Relaxed structures from a DFT study of an adlayer of NH3 on Ir(111)

They can include metastable forms and reference structures, such as a clean host or a free molecule. Learned potentials proposed many of the starting structures, and made any amorphous part.

A slab (H15Ir96N5), relaxed in rev-vdW-DF2 with the first 64 atoms held:
116
Lattice="10.9144 0 0 -5.4572 9.4522 0 0 0 27.5" pbc="T T F"
Ir 1.364 0.788 6
Ir 4.093 0.788 6
Ir 6.822 0.788 6
Ir 9.55 0.788 6
Ir 0 3.151 6
Ir 2.729 3.151 6
Ir 5.457 3.151 6
Ir 8.186 3.151 6
Ir -1.364 5.514 6
Ir 1.364 5.514 6
Ir 4.093 5.514 6
Ir 6.822 5.514 6
Ir -2.729 7.877 6
Ir 0 7.877 6
Ir 2.729 7.877 6
Ir 5.457 7.877 6
Ir 0 0 8.228
Ir 2.729 0 8.228
Ir 5.457 0 8.228
Ir 8.186 0 8.228
Ir -1.364 2.363 8.228
Ir 1.364 2.363 8.228
Ir 4.093 2.363 8.228
Ir 6.822 2.363 8.228
Ir -2.729 4.726 8.228
Ir 0 4.726 8.228
Ir 2.729 4.726 8.228
Ir 5.457 4.726 8.228
Ir -4.093 7.089 8.228
Ir -1.364 7.089 8.228
Ir 1.364 7.089 8.228
Ir 4.093 7.089 8.228
Ir 0 1.575 10.456
Ir 2.729 1.575 10.456
Ir 5.457 1.575 10.456
Ir 8.186 1.575 10.456
Ir -1.364 3.938 10.456
Ir 1.364 3.938 10.456
Ir 4.093 3.938 10.456
Ir 6.822 3.938 10.456
Ir -2.729 6.301 10.456
Ir 0 6.301 10.456
Ir 2.729 6.301 10.456
Ir 5.457 6.301 10.456
Ir -4.093 8.665 10.456
Ir -1.364 8.665 10.456
Ir 1.364 8.665 10.456
Ir 4.093 8.665 10.456
Ir 1.364 0.788 12.684
Ir 4.093 0.788 12.684
Ir 6.822 0.788 12.684
Ir 9.55 0.788 12.684
Ir 0 3.151 12.684
Ir 2.729 3.151 12.684
Ir 5.457 3.151 12.684
Ir 8.186 3.151 12.684
Ir -1.364 5.514 12.684
Ir 1.364 5.514 12.684
Ir 4.093 5.514 12.684
Ir 6.822 5.514 12.684
Ir -2.729 7.877 12.684
Ir 0 7.877 12.684
Ir 2.729 7.877 12.684
Ir 5.457 7.877 12.684
Ir 2.738 0.005 14.913
Ir 8.188 0.005 14.914
Ir -1.362 2.363 14.895
Ir 1.373 2.363 14.896
Ir 4.101 2.353 14.94
Ir 6.826 2.352 14.94
Ir -2.724 4.721 14.895
Ir 0.005 4.73 14.905
Ir 2.735 4.722 14.897
Ir 5.462 4.722 14.914
Ir -1.353 7.084 14.906
Ir 1.366 7.084 14.904
Ir 4.103 7.085 14.907
Ir 6.823 7.084 14.908
Ir -5.451 9.446 14.894
Ir 0.007 9.451 14.922
Ir 0.012 1.563 17.055
Ir 2.72 1.567 17.146
Ir 5.468 1.564 17.136
Ir 8.219 1.569 17.145
Ir -1.359 3.942 17.068
Ir 1.377 3.94 17.07
Ir 6.843 3.947 17.084
Ir 4.09 3.951 17.086
Ir -2.717 6.289 17.078
Ir 0.012 6.293 17.138
Ir 2.742 6.289 17.076
Ir 5.47 6.297 17.142
Ir -1.368 8.641 17.079
Ir 1.39 8.639 17.08
Ir -4.09 8.662 17.074
Ir 4.109 8.659 17.077
N 5.473 1.373 19.294
N 2.399 1.662 19.308
N 8.546 1.658 19.305
N 0.019 6.266 19.295
N 5.474 6.323 19.298
H 1.404 1.927 19.361
H 9.541 1.924 19.359
H 4.649 0.824 19.557
H 6.295 0.82 19.553
H 0.009 5.287 19.601
H 4.631 5.839 19.625
H 6.321 5.846 19.624
H 0.87 6.739 19.619
H -0.82 6.756 19.623
H 5.47 7.303 19.602
H 2.52 0.748 19.76
H 8.426 0.741 19.754
H 5.475 2.294 19.75
H 2.957 2.401 19.751
H 7.988 2.394 19.753

A slab (H18Ir96N6), relaxed in rev-vdW-DF2 with the first 64 atoms held:
120
Lattice="10.9144 0 0 -5.4572 9.4522 0 0 0 27.5" pbc="T T F"
Ir 1.364 0.788 6
Ir 4.093 0.788 6
Ir 6.822 0.788 6
Ir 9.55 0.788 6
Ir 0 3.151 6
Ir 2.729 3.151 6
Ir 5.457 3.151 6
Ir 8.186 3.151 6
Ir -1.364 5.514 6
Ir 1.364 5.514 6
Ir 4.093 5.514 6
Ir 6.822 5.514 6
Ir -2.729 7.877 6
Ir 0 7.877 6
Ir 2.729 7.877 6
Ir 5.457 7.877 6
Ir 0 0 8.228
Ir 2.729 0 8.228
Ir 5.457 0 8.228
Ir 8.186 0 8.228
Ir -1.364 2.363 8.228
Ir 1.364 2.363 8.228
Ir 4.093 2.363 8.228
Ir 6.822 2.363 8.228
Ir -2.729 4.726 8.228
Ir 0 4.726 8.228
Ir 2.729 4.726 8.228
Ir 5.457 4.726 8.228
Ir -4.093 7.089 8.228
Ir -1.364 7.089 8.228
Ir 1.364 7.089 8.228
Ir 4.093 7.089 8.228
Ir 0 1.575 10.456
Ir 2.729 1.575 10.456
Ir 5.457 1.575 10.456
Ir 8.186 1.575 10.456
Ir -1.364 3.938 10.456
Ir 1.364 3.938 10.456
Ir 4.093 3.938 10.456
Ir 6.822 3.938 10.456
Ir -2.729 6.301 10.456
Ir 0 6.301 10.456
Ir 2.729 6.301 10.456
Ir 5.457 6.301 10.456
Ir -4.093 8.665 10.456
Ir -1.364 8.665 10.456
Ir 1.364 8.665 10.456
Ir 4.093 8.665 10.456
Ir 1.364 0.788 12.684
Ir 4.093 0.788 12.684
Ir 6.822 0.788 12.684
Ir 9.55 0.788 12.684
Ir 0 3.151 12.684
Ir 2.729 3.151 12.684
Ir 5.457 3.151 12.684
Ir 8.186 3.151 12.684
Ir -1.364 5.514 12.684
Ir 1.364 5.514 12.684
Ir 4.093 5.514 12.684
Ir 6.822 5.514 12.684
Ir -2.729 7.877 12.684
Ir 0 7.877 12.684
Ir 2.729 7.877 12.684
Ir 5.457 7.877 12.684
Ir 5.469 0.001 14.935
Ir -1.349 2.357 14.904
Ir 1.363 2.362 14.936
Ir 4.096 2.362 14.906
Ir 6.82 2.353 14.905
Ir -2.725 4.732 14.906
Ir 0.008 4.717 14.914
Ir 2.73 4.719 14.896
Ir 5.469 4.728 14.912
Ir -4.086 7.078 14.936
Ir -1.355 7.089 14.904
Ir 1.37 7.092 14.896
Ir 4.104 7.083 14.897
Ir -5.451 9.447 14.904
Ir -2.724 9.448 14.885
Ir 2.728 9.449 14.914
Ir 2.747 1.549 17.082
Ir 0.001 1.559 17.132
Ir 5.463 1.584 17.137
Ir 8.201 1.582 17.077
Ir -1.369 3.929 17.082
Ir 1.377 3.944 17.127
Ir 4.101 3.942 17.07
Ir 6.841 3.921 17.076
Ir -2.703 6.295 17.135
Ir 0.019 6.298 17.071
Ir 2.738 6.292 17.072
Ir 5.455 6.293 17.13
Ir 1.381 8.649 17.127
Ir -4.07 8.673 17.078
Ir -1.376 8.663 17.08
Ir 4.101 8.656 17.074
N -0.096 1.377 19.297
N 5.363 1.759 19.301
N 1.461 4.067 19.297
N -2.492 6.291 19.299
N 5.312 6.295 19.298
N 1.459 8.517 19.295
H 10.307 0.496 19.438
H 4.866 2.648 19.444
H -1.473 6.29 19.439
H 1.958 4.95 19.474
H 4.299 6.276 19.476
H 1.968 7.641 19.47
H 4.809 0.992 19.7
H 0.846 1.291 19.698
H 6.303 1.825 19.71
H -0.632 2.151 19.706
H 2.004 3.283 19.678
H 0.516 4.116 19.696
H -2.891 5.436 19.704
H 5.747 5.454 19.694
H -2.89 7.147 19.704
H 5.714 7.159 19.68
H 0.511 8.449 19.684
H 1.986 9.306 19.688

A slab (H18Ir96N6), relaxed in rev-vdW-DF2 with the first 64 atoms held:
120
Lattice="10.9144 0 0 -5.4572 9.4522 0 0 0 27.5" pbc="T T F"
Ir 1.364 0.788 6
Ir 4.093 0.788 6
Ir 6.822 0.788 6
Ir 9.55 0.788 6
Ir 0 3.151 6
Ir 2.729 3.151 6
Ir 5.457 3.151 6
Ir 8.186 3.151 6
Ir -1.364 5.514 6
Ir 1.364 5.514 6
Ir 4.093 5.514 6
Ir 6.822 5.514 6
Ir -2.729 7.877 6
Ir 0 7.877 6
Ir 2.729 7.877 6
Ir 5.457 7.877 6
Ir 0 0 8.228
Ir 2.729 0 8.228
Ir 5.457 0 8.228
Ir 8.186 0 8.228
Ir -1.364 2.363 8.228
Ir 1.364 2.363 8.228
Ir 4.093 2.363 8.228
Ir 6.822 2.363 8.228
Ir -2.729 4.726 8.228
Ir 0 4.726 8.228
Ir 2.729 4.726 8.228
Ir 5.457 4.726 8.228
Ir -4.093 7.089 8.228
Ir -1.364 7.089 8.228
Ir 1.364 7.089 8.228
Ir 4.093 7.089 8.228
Ir 0 1.575 10.456
Ir 2.729 1.575 10.456
Ir 5.457 1.575 10.456
Ir 8.186 1.575 10.456
Ir -1.364 3.938 10.456
Ir 1.364 3.938 10.456
Ir 4.093 3.938 10.456
Ir 6.822 3.938 10.456
Ir -2.729 6.301 10.456
Ir 0 6.301 10.456
Ir 2.729 6.301 10.456
Ir 5.457 6.301 10.456
Ir -4.093 8.665 10.456
Ir -1.364 8.665 10.456
Ir 1.364 8.665 10.456
Ir 4.093 8.665 10.456
Ir 1.364 0.788 12.684
Ir 4.093 0.788 12.684
Ir 6.822 0.788 12.684
Ir 9.55 0.788 12.684
Ir 0 3.151 12.684
Ir 2.729 3.151 12.684
Ir 5.457 3.151 12.684
Ir 8.186 3.151 12.684
Ir -1.364 5.514 12.684
Ir 1.364 5.514 12.684
Ir 4.093 5.514 12.684
Ir 6.822 5.514 12.684
Ir -2.729 7.877 12.684
Ir 0 7.877 12.684
Ir 2.729 7.877 12.684
Ir 5.457 7.877 12.684
Ir -1.358 2.361 14.911
Ir 1.362 2.355 14.898
Ir 4.105 2.365 14.909
Ir 6.823 2.369 14.904
Ir -2.727 4.725 14.911
Ir 0.004 4.726 14.895
Ir 2.741 4.722 14.913
Ir -4.088 7.079 14.911
Ir -1.351 7.088 14.935
Ir 1.361 7.084 14.911
Ir 4.105 7.078 14.901
Ir -2.718 9.448 14.895
Ir 0.001 9.44 14.906
Ir 2.736 9.45 14.868
Ir -5.45 9.451 14.91
Ir 5.464 4.723 14.973
Ir 8.191 1.538 17.069
Ir 0.005 1.568 17.13
Ir 2.73 1.571 17.068
Ir 5.478 1.555 17.07
Ir -1.343 3.94 17.074
Ir 1.366 3.921 17.07
Ir 4.079 3.921 17.14
Ir 6.855 3.916 17.145
Ir -2.717 6.297 17.084
Ir 0.022 6.288 17.131
Ir 2.735 6.311 17.078
Ir 5.467 6.324 17.142
Ir -4.077 8.667 17.073
Ir -1.355 8.673 17.133
Ir 1.402 8.674 17.078
Ir 4.08 8.668 17.064
N -0.065 1.533 19.296
N 3.852 3.736 19.313
N 7.129 3.718 19.313
N 0.18 6.164 19.297
N 5.441 6.672 19.312
N -1.409 8.842 19.3
H 7.378 2.725 19.436
H 2.853 3.493 19.388
H 5.961 7.562 19.377
H 3.516 0.254 19.463
H 7.945 4.303 19.542
H 0.674 5.275 19.455
H 10.022 0.989 19.569
H 0.793 1.091 19.642
H -0.139 2.5 19.629
H 4.409 2.938 19.645
H 4.467 6.839 19.598
H 0.753 6.94 19.649
H -0.745 6.126 19.74
H -1.91 8.048 19.716
H -0.459 8.947 19.674
H 6.34 3.946 19.928
H 4.031 4.583 19.863
H 5.902 5.98 19.913

A slab (H18Ir96N6), relaxed in rev-vdW-DF2 with the first 64 atoms held:
120
Lattice="10.9144 0 0 -5.4572 9.4522 0 0 0 27.5" pbc="T T F"
Ir 1.364 0.788 6
Ir 4.093 0.788 6
Ir 6.822 0.788 6
Ir 9.55 0.788 6
Ir 0 3.151 6
Ir 2.729 3.151 6
Ir 5.457 3.151 6
Ir 8.186 3.151 6
Ir -1.364 5.514 6
Ir 1.364 5.514 6
Ir 4.093 5.514 6
Ir 6.822 5.514 6
Ir -2.729 7.877 6
Ir 0 7.877 6
Ir 2.729 7.877 6
Ir 5.457 7.877 6
Ir 0 0 8.228
Ir 2.729 0 8.228
Ir 5.457 0 8.228
Ir 8.186 0 8.228
Ir -1.364 2.363 8.228
Ir 1.364 2.363 8.228
Ir 4.093 2.363 8.228
Ir 6.822 2.363 8.228
Ir -2.729 4.726 8.228
Ir 0 4.726 8.228
Ir 2.729 4.726 8.228
Ir 5.457 4.726 8.228
Ir -4.093 7.089 8.228
Ir -1.364 7.089 8.228
Ir 1.364 7.089 8.228
Ir 4.093 7.089 8.228
Ir 0 1.575 10.456
Ir 2.729 1.575 10.456
Ir 5.457 1.575 10.456
Ir 8.186 1.575 10.456
Ir -1.364 3.938 10.456
Ir 1.364 3.938 10.456
Ir 4.093 3.938 10.456
Ir 6.822 3.938 10.456
Ir -2.729 6.301 10.456
Ir 0 6.301 10.456
Ir 2.729 6.301 10.456
Ir 5.457 6.301 10.456
Ir -4.093 8.665 10.456
Ir -1.364 8.665 10.456
Ir 1.364 8.665 10.456
Ir 4.093 8.665 10.456
Ir 1.364 0.788 12.684
Ir 4.093 0.788 12.684
Ir 6.822 0.788 12.684
Ir 9.55 0.788 12.684
Ir 0 3.151 12.684
Ir 2.729 3.151 12.684
Ir 5.457 3.151 12.684
Ir 8.186 3.151 12.684
Ir -1.364 5.514 12.684
Ir 1.364 5.514 12.684
Ir 4.093 5.514 12.684
Ir 6.822 5.514 12.684
Ir -2.729 7.877 12.684
Ir 0 7.877 12.684
Ir 2.729 7.877 12.684
Ir 5.457 7.877 12.684
Ir 5.46 0.006 14.908
Ir -1.353 2.362 14.871
Ir 1.377 2.364 14.932
Ir 4.096 2.351 14.941
Ir 6.821 2.357 14.89
Ir -2.725 4.732 14.908
Ir 0.004 4.723 14.915
Ir 2.733 4.716 14.911
Ir 5.464 4.721 14.909
Ir -1.365 7.083 14.89
Ir 1.376 7.088 14.871
Ir 4.106 7.09 14.932
Ir 6.825 7.077 14.941
Ir -5.452 9.442 14.911
Ir -2.721 9.447 14.909
Ir 2.733 9.449 14.915
Ir -0.013 1.572 17.073
Ir 2.735 1.556 17.137
Ir 5.49 1.564 17.135
Ir 8.217 1.594 17.065
Ir -1.364 3.907 17.075
Ir 1.365 3.949 17.139
Ir 4.107 3.939 17.082
Ir 6.845 3.916 17.073
Ir -2.696 6.29 17.135
Ir 0.031 6.32 17.065
Ir 2.716 6.298 17.073
Ir 5.464 6.282 17.137
Ir -1.341 8.642 17.073
Ir 1.364 8.633 17.075
Ir -4.079 8.665 17.082
Ir 4.094 8.675 17.139
N 2.62 1.334 19.305
N 5.734 1.553 19.3
N 1.25 4.143 19.304
N 5.349 6.059 19.305
N -2.451 6.279 19.299
N 3.978 8.868 19.304
H 9.104 0.38 19.443
H 6.741 1.718 19.432
H 0.918 5.107 19.443
H -1.444 6.444 19.431
H 3.06 0.426 19.508
H 1.616 1.261 19.516
H 5.79 5.152 19.507
H 4.345 5.986 19.517
H 5.479 0.637 19.689
H 5.212 2.322 19.735
H 0.563 3.48 19.683
H 2.172 4.043 19.743
H -2.706 5.363 19.689
H -2.973 7.049 19.735
H 3.291 8.206 19.683
H 4.901 8.767 19.743
H 3.058 2.084 19.854
H 5.787 6.809 19.854

A slab (H18Ir96N6), relaxed in rev-vdW-DF2 with the first 64 atoms held:
120
Lattice="10.9144 0 0 -5.4572 9.4522 0 0 0 27.5" pbc="T T F"
Ir 1.364 0.788 6
Ir 4.093 0.788 6
Ir 6.822 0.788 6
Ir 9.55 0.788 6
Ir 0 3.151 6
Ir 2.729 3.151 6
Ir 5.457 3.151 6
Ir 8.186 3.151 6
Ir -1.364 5.514 6
Ir 1.364 5.514 6
Ir 4.093 5.514 6
Ir 6.822 5.514 6
Ir -2.729 7.877 6
Ir 0 7.877 6
Ir 2.729 7.877 6
Ir 5.457 7.877 6
Ir 0 0 8.228
Ir 2.729 0 8.228
Ir 5.457 0 8.228
Ir 8.186 0 8.228
Ir -1.364 2.363 8.228
Ir 1.364 2.363 8.228
Ir 4.093 2.363 8.228
Ir 6.822 2.363 8.228
Ir -2.729 4.726 8.228
Ir 0 4.726 8.228
Ir 2.729 4.726 8.228
Ir 5.457 4.726 8.228
Ir -4.093 7.089 8.228
Ir -1.364 7.089 8.228
Ir 1.364 7.089 8.228
Ir 4.093 7.089 8.228
Ir 0 1.575 10.456
Ir 2.729 1.575 10.456
Ir 5.457 1.575 10.456
Ir 8.186 1.575 10.456
Ir -1.364 3.938 10.456
Ir 1.364 3.938 10.456
Ir 4.093 3.938 10.456
Ir 6.822 3.938 10.456
Ir -2.729 6.301 10.456
Ir 0 6.301 10.456
Ir 2.729 6.301 10.456
Ir 5.457 6.301 10.456
Ir -4.093 8.665 10.456
Ir -1.364 8.665 10.456
Ir 1.364 8.665 10.456
Ir 4.093 8.665 10.456
Ir 1.364 0.788 12.684
Ir 4.093 0.788 12.684
Ir 6.822 0.788 12.684
Ir 9.55 0.788 12.684
Ir 0 3.151 12.684
Ir 2.729 3.151 12.684
Ir 5.457 3.151 12.684
Ir 8.186 3.151 12.684
Ir -1.364 5.514 12.684
Ir 1.364 5.514 12.684
Ir 4.093 5.514 12.684
Ir 6.822 5.514 12.684
Ir -2.729 7.877 12.684
Ir 0 7.877 12.684
Ir 2.729 7.877 12.684
Ir 5.457 7.877 12.684
Ir 0.003 0.003 14.911
Ir 8.196 0.003 14.91
Ir -1.359 2.352 14.94
Ir 1.372 2.36 14.903
Ir 4.099 2.363 14.896
Ir 6.826 2.359 14.905
Ir 0.009 4.716 14.881
Ir 2.746 4.729 14.939
Ir 5.454 4.728 14.941
Ir 8.188 4.719 14.879
Ir -4.087 7.086 14.905
Ir -1.359 7.094 14.894
Ir 1.371 7.088 14.907
Ir 4.1 7.075 14.94
Ir -2.719 9.444 14.901
Ir 0 9.444 14.898
Ir 0.026 1.571 17.134
Ir 2.745 1.559 17.072
Ir 5.462 1.556 17.069
Ir 8.183 1.569 17.134
Ir 1.351 3.936 17.072
Ir 4.1 3.909 17.134
Ir 6.858 3.934 17.078
Ir -1.355 3.966 17.083
Ir -2.699 6.275 17.063
Ir -0.004 6.273 17.067
Ir 2.718 6.307 17.149
Ir 5.49 6.304 17.145
Ir -4.085 8.664 17.075
Ir -1.356 8.65 17.124
Ir 1.369 8.673 17.072
Ir 4.105 8.662 17.082
N 0.215 1.641 19.299
N 8.012 1.606 19.299
N 4.143 3.616 19.307
N 5.8 6.431 19.315
N 2.397 6.467 19.316
N -1.366 8.562 19.291
H 3.834 2.635 19.386
H 6.774 6.117 19.44
H 1.917 7.379 19.377
H 1.232 1.617 19.453
H 6.999 1.554 19.466
H 5.739 7.435 19.535
H -0.163 2.53 19.65
H 5.116 3.681 19.633
H 1.734 5.729 19.59
H -1.263 7.577 19.561
H -2.263 8.936 19.62
H -0.584 9.123 19.646
H -0.22 0.826 19.746
H 8.471 0.792 19.724
H 8.375 2.497 19.662
H 3.514 4.21 19.858
H 5.189 5.891 19.937
H 3.217 6.487 19.933

A slab (H21Ir96N7), relaxed in rev-vdW-DF2 with the first 64 atoms held:
124
Lattice="10.9144 0 0 -5.4572 9.4522 0 0 0 27.5" pbc="T T F"
Ir 1.364 0.788 6
Ir 4.093 0.788 6
Ir 6.822 0.788 6
Ir 9.55 0.788 6
Ir 0 3.151 6
Ir 2.729 3.151 6
Ir 5.457 3.151 6
Ir 8.186 3.151 6
Ir -1.364 5.514 6
Ir 1.364 5.514 6
Ir 4.093 5.514 6
Ir 6.822 5.514 6
Ir -2.729 7.877 6
Ir 0 7.877 6
Ir 2.729 7.877 6
Ir 5.457 7.877 6
Ir 0 0 8.228
Ir 2.729 0 8.228
Ir 5.457 0 8.228
Ir 8.186 0 8.228
Ir -1.364 2.363 8.228
Ir 1.364 2.363 8.228
Ir 4.093 2.363 8.228
Ir 6.822 2.363 8.228
Ir -2.729 4.726 8.228
Ir 0 4.726 8.228
Ir 2.729 4.726 8.228
Ir 5.457 4.726 8.228
Ir -4.093 7.089 8.228
Ir -1.364 7.089 8.228
Ir 1.364 7.089 8.228
Ir 4.093 7.089 8.228
Ir 0 1.575 10.456
Ir 2.729 1.575 10.456
Ir 5.457 1.575 10.456
Ir 8.186 1.575 10.456
Ir -1.364 3.938 10.456
Ir 1.364 3.938 10.456
Ir 4.093 3.938 10.456
Ir 6.822 3.938 10.456
Ir -2.729 6.301 10.456
Ir 0 6.301 10.456
Ir 2.729 6.301 10.456
Ir 5.457 6.301 10.456
Ir -4.093 8.665 10.456
Ir -1.364 8.665 10.456
Ir 1.364 8.665 10.456
Ir 4.093 8.665 10.456
Ir 1.364 0.788 12.684
Ir 4.093 0.788 12.684
Ir 6.822 0.788 12.684
Ir 9.55 0.788 12.684
Ir 0 3.151 12.684
Ir 2.729 3.151 12.684
Ir 5.457 3.151 12.684
Ir 8.186 3.151 12.684
Ir -1.364 5.514 12.684
Ir 1.364 5.514 12.684
Ir 4.093 5.514 12.684
Ir 6.822 5.514 12.684
Ir -2.729 7.877 12.684
Ir 0 7.877 12.684
Ir 2.729 7.877 12.684
Ir 5.457 7.877 12.684
Ir 2.741 0.002 14.907
Ir 5.458 0 14.902
Ir -1.358 2.362 14.889
Ir 1.375 2.361 14.901
Ir 6.822 2.362 14.908
Ir -2.713 4.729 14.933
Ir -0.004 4.727 14.938
Ir 2.736 4.717 14.907
Ir 5.461 4.715 14.902
Ir -4.085 7.084 14.892
Ir -1.357 7.074 14.934
Ir 1.368 7.085 14.89
Ir 4.099 7.091 14.895
Ir 2.739 9.447 14.897
Ir 5.459 9.446 14.895
Ir 4.099 2.359 14.967
Ir 0.007 1.56 17.063
Ir 2.719 1.556 17.139
Ir 5.492 1.558 17.14
Ir 8.204 1.566 17.065
Ir -1.354 3.913 17.135
Ir 1.376 3.931 17.082
Ir 6.83 3.932 17.075
Ir 4.1 3.958 17.139
Ir -2.738 6.305 17.14
Ir 0.026 6.307 17.135
Ir 2.743 6.306 17.062
Ir 5.46 6.3 17.065
Ir -4.091 8.66 17.064
Ir -1.355 8.66 17.076
Ir 1.381 8.657 17.066
Ir 4.103 8.659 17.121
N 2.431 1.445 19.314
N 5.735 1.358 19.312
N -1.397 3.606 19.311
N 4.157 4.26 19.314
N 0.32 6.414 19.309
N -2.975 6.496 19.315
N 4.108 8.656 19.293
H 1.836 0.607 19.405
H 6.759 1.268 19.402
H -0.936 2.688 19.399
H 3.731 5.195 19.407
H 6.913 6.537 19.407
H 0.894 7.267 19.398
H 9.964 0.095 19.612
H 5.301 0.466 19.586
H 1.882 2.27 19.591
H 8.529 3.507 19.581
H 5.147 4.321 19.589
H 0.893 5.601 19.577
H -2.581 7.409 19.58
H 4.682 7.867 19.61
H 3.139 8.554 19.614
H 3.264 1.329 19.903
H 5.415 2.133 19.903
H 3.639 3.599 19.905
H -0.908 4.283 19.907
H -2.616 5.742 19.911
H -0.509 6.505 19.906

A slab (H21Ir96N7), relaxed in rev-vdW-DF2 with the first 64 atoms held:
124
Lattice="10.9144 0 0 -5.4572 9.4522 0 0 0 27.5" pbc="T T F"
Ir 1.364 0.788 6
Ir 4.093 0.788 6
Ir 6.822 0.788 6
Ir 9.55 0.788 6
Ir 0 3.151 6
Ir 2.729 3.151 6
Ir 5.457 3.151 6
Ir 8.186 3.151 6
Ir -1.364 5.514 6
Ir 1.364 5.514 6
Ir 4.093 5.514 6
Ir 6.822 5.514 6
Ir -2.729 7.877 6
Ir 0 7.877 6
Ir 2.729 7.877 6
Ir 5.457 7.877 6
Ir 0 0 8.228
Ir 2.729 0 8.228
Ir 5.457 0 8.228
Ir 8.186 0 8.228
Ir -1.364 2.363 8.228
Ir 1.364 2.363 8.228
Ir 4.093 2.363 8.228
Ir 6.822 2.363 8.228
Ir -2.729 4.726 8.228
Ir 0 4.726 8.228
Ir 2.729 4.726 8.228
Ir 5.457 4.726 8.228
Ir -4.093 7.089 8.228
Ir -1.364 7.089 8.228
Ir 1.364 7.089 8.228
Ir 4.093 7.089 8.228
Ir 0 1.575 10.456
Ir 2.729 1.575 10.456
Ir 5.457 1.575 10.456
Ir 8.186 1.575 10.456
Ir -1.364 3.938 10.456
Ir 1.364 3.938 10.456
Ir 4.093 3.938 10.456
Ir 6.822 3.938 10.456
Ir -2.729 6.301 10.456
Ir 0 6.301 10.456
Ir 2.729 6.301 10.456
Ir 5.457 6.301 10.456
Ir -4.093 8.665 10.456
Ir -1.364 8.665 10.456
Ir 1.364 8.665 10.456
Ir 4.093 8.665 10.456
Ir 1.364 0.788 12.684
Ir 4.093 0.788 12.684
Ir 6.822 0.788 12.684
Ir 9.55 0.788 12.684
Ir 0 3.151 12.684
Ir 2.729 3.151 12.684
Ir 5.457 3.151 12.684
Ir 8.186 3.151 12.684
Ir -1.364 5.514 12.684
Ir 1.364 5.514 12.684
Ir 4.093 5.514 12.684
Ir 6.822 5.514 12.684
Ir -2.729 7.877 12.684
Ir 0 7.877 12.684
Ir 2.729 7.877 12.684
Ir 5.457 7.877 12.684
Ir 5.462 0.006 14.9
Ir -1.353 2.365 14.893
Ir 1.373 2.368 14.935
Ir 4.095 2.35 14.936
Ir 6.825 2.36 14.892
Ir -2.72 4.73 14.937
Ir 0.001 4.716 14.94
Ir 2.738 4.718 14.902
Ir 5.466 4.725 14.897
Ir -1.363 7.078 14.89
Ir 1.375 7.084 14.869
Ir 4.107 7.09 14.926
Ir 6.825 7.079 14.934
Ir -2.721 9.449 14.904
Ir 2.734 9.448 14.904
Ir 5.458 9.442 14.899
Ir 0.002 1.549 17.076
Ir 2.738 1.557 17.134
Ir 5.485 1.561 17.129
Ir 8.201 1.573 17.061
Ir -1.359 3.92 17.13
Ir 1.382 3.945 17.138
Ir 4.117 3.938 17.075
Ir 6.822 3.913 17.078
Ir -2.706 6.305 17.136
Ir 0.034 6.327 17.075
Ir 2.718 6.304 17.064
Ir 5.462 6.285 17.131
Ir -1.338 8.647 17.062
Ir 1.366 8.635 17.07
Ir -4.083 8.672 17.076
Ir 4.094 8.669 17.131
N 2.625 1.341 19.307
N 5.697 1.494 19.297
N -1.471 3.693 19.306
N 1.553 4.215 19.313
N 5.36 6.07 19.306
N -2.528 6.571 19.313
N 3.943 8.807 19.3
H 8.959 0.273 19.444
H 6.716 1.548 19.432
H 3.064 0.435 19.515
H 1.616 1.264 19.502
H -1.023 2.784 19.492
H 8.436 3.607 19.501
H 2.57 4.235 19.478
H 1.185 5.164 19.479
H 5.812 5.163 19.494
H 4.36 5.984 19.526
H -1.518 6.709 19.471
H -3.002 7.468 19.488
H 5.353 0.6 19.669
H 5.253 2.306 19.742
H 3.323 8.071 19.66
H 4.867 8.8 19.748
H 3.057 2.089 19.864
H 1.099 3.527 19.927
H -1.046 4.436 19.872
H -2.903 5.836 19.927
H 5.791 6.822 19.858
